Relaxed surfaces of ZrAs (P63/mmc)

Miller indices refer to the conventional cell with roughly a = 3.8 Å, c = 12.9 Å. A slab's termination, or an adsorbate's site, needn't be the most stable one. Unless it was free, the lattice is the bulk crystal's, which may come from another functional.

A (0001) slab with As beyond the crystal's formula (5 As and 4 Zr atoms), relaxed in r2SCAN:
9
Lattice="3.8318 0 0 -1.9159 3.3184 0 0 0 27.8897" pbc="T T F"
As 0 0 7.529
Zr 1.916 1.106 8.905
As 0 2.212 10.732
Zr 1.916 1.106 12.393
As 0 0 13.945
Zr 0 2.212 15.497
As 1.916 1.106 17.158
Zr 0 2.212 18.985
As 0 0 20.361

A (0001) slab with As4 beyond the crystal's formula (14 As and 10 Zr atoms), relaxed in r2SCAN:
24
Lattice="3.8318 0 0 0 6.6369 0 0 0 34.3345" pbc="T T F"
As 0 2.488 6.615
As 1.916 1.092 7.387
Zr 0 2.136 9.318
As 1.916 3.393 10.649
As 0 6.586 10.687
Zr 1.916 1.078 12.245
Zr 0 4.426 12.222
As 0 2.217 13.943
As 1.916 5.527 13.939
Zr 1.916 1.095 15.646
Zr 0 4.421 15.648
As 0 0 17.167
As 1.916 3.318 17.167
Zr 0 2.215 18.687
Zr 1.916 5.542 18.688
As 1.916 1.11 20.396
As 0 4.42 20.392
Zr 0 2.211 22.113
Zr 1.916 5.559 22.09
As 0 0.051 23.648
As 1.916 3.243 23.686
Zr 0 4.501 25.017
As 1.916 5.545 26.948
As 0 4.149 27.719

A (0001) slab with As6 beyond the crystal's formula (14 As and 8 Zr atoms), relaxed in r2SCAN:
22
Lattice="3.8318 0 0 0 6.6369 0 0 0 34.3345" pbc="T T F"
As 3.528 3.581 9.064
As 2.586 1.263 9.206
As 0.122 6.587 10.643
As 1.788 3.316 10.71
Zr 1.993 1.078 12.183
Zr 3.741 4.452 12.23
As 0.016 2.218 13.931
As 1.89 5.534 13.945
Zr 1.928 1.117 15.643
Zr 3.826 4.402 15.651
As 1.911 3.32 17.183
As 0.005 6.635 17.152
Zr 3.82 2.202 18.692
Zr 1.922 5.553 18.683
As 1.9 1.101 20.404
As 0.026 4.422 20.39
Zr 2.006 5.503 22.104
Zr 3.755 2.24 22.152
As 0.128 0.003 23.624
As 1.794 3.368 23.692
As 3.162 2.055 25.128
As 2.22 6.374 25.27

A (0001) slab (8 As and 8 Zr atoms), relaxed in r2SCAN:
16
Lattice="3.8318 0 0 0 6.6369 0 0 0 27.8897" pbc="T T F"
As 1.916 0.982 7.56
Zr 0 2.068 9.095
Zr 1.916 5.678 9.283
As 1.916 3.347 10.591
As 0 0.021 10.778
Zr 0 4.375 12.24
Zr 1.916 1.202 12.256
As 1.916 5.557 13.917
As 0 2.238 13.973
Zr 1.916 1.057 15.649
Zr 0 4.52 15.634
As 1.916 3.34 17.112
As 0 0.028 17.298
Zr 0 2.36 18.606
Zr 1.916 5.386 18.795
As 0 4.3 20.33

A (0001) slab (10 As and 10 Zr atoms), relaxed in r2SCAN:
20
Lattice="3.8318 0 0 0 6.6369 0 0 0 30.8995" pbc="T T F"
Zr 1.916 1.203 7.816
As 1.916 3.428 8.912
As 0 6.514 8.905
Zr 0 2.207 10.5
Zr 1.916 5.549 10.523
As 1.916 1.112 12.228
As 0 4.42 12.203
Zr 0 2.224 13.93
Zr 1.916 5.526 13.93
As 0 0 15.45
As 1.916 3.318 15.45
Zr 1.916 1.111 16.97
Zr 0 4.412 16.969
As 0 2.217 18.696
As 1.916 5.525 18.671
Zr 1.916 1.088 20.377
Zr 0 4.43 20.4
As 0 0.123 21.995
As 1.916 3.208 21.988
Zr 1.916 5.434 23.084
